Relaxed structures from a DFT study of gaseous Zn(NEt2); name: (diethylamido)zinc

They can include metastable forms and fragments. An ion may have rearranged or come apart. Learned potentials proposed many of the starting structures.

The neutral form of Zn(NEt2) (4 C, 10 H, 1 N and 1 Zn atoms, doublet), relaxed in ωB97X-D3(BJ):
16
pbc="F F F"
Zn -1.027 1.704 0.613
C -1.541 -1.127 1.581
C -0.409 -1.144 0.563
N -0.105 0.179 0.067
C 0.965 0.212 -0.904
C 1.247 1.625 -1.396
H -2.468 -0.726 1.134
H -1.278 -0.502 2.453
H -1.764 -2.138 1.953
H 0.49 -1.6 1.031
H -0.688 -1.82 -0.274
H 1.896 -0.212 -0.471
H 0.72 -0.431 -1.777
H 1.544 2.281 -0.559
H 2.064 1.639 -2.134
H 0.355 2.06 -1.88

The cation of Zn(NEt2) (4 C, 10 H, 1 N and 1 Zn atoms, charge +1, triplet), relaxed in ωB97X-D3(BJ):
16
pbc="F F F"
Zn -1.34 1.632 0.711
C -1.899 -0.47 -1.528
C -0.501 -0.77 -1.014
N -0.098 0.118 0.053
C 1.205 -0.09 0.641
C 1.527 0.926 1.725
H -1.965 0.55 -1.944
H -2.167 -1.165 -2.338
H -2.655 -0.593 -0.734
H 0.256 -0.688 -1.819
H -0.417 -1.808 -0.637
H 1.951 -0.067 -0.176
H 1.231 -1.126 1.034
H 0.807 0.867 2.558
H 1.541 1.953 1.322
H 2.524 0.733 2.147

The anion of Zn(NEt2) (4 C, 10 H, 1 N and 1 Zn atoms, charge -1, singlet), relaxed in ωB97X-D3(BJ):
16
pbc="F F F"
Zn 0.077 2.661 -0.62
C -1.645 -1.006 -1.087
C -0.364 -0.204 -1.392
N 0.12 0.624 -0.324
C 0.681 -0.131 0.758
C 1.335 0.771 1.803
H -2.458 -0.319 -0.801
H -1.973 -1.594 -1.965
H -1.492 -1.711 -0.252
H -0.576 0.44 -2.27
H 0.415 -0.935 -1.736
H 1.451 -0.861 0.392
H -0.07 -0.767 1.292
H 0.597 1.476 2.221
H 2.139 1.373 1.347
H 1.764 0.183 2.635
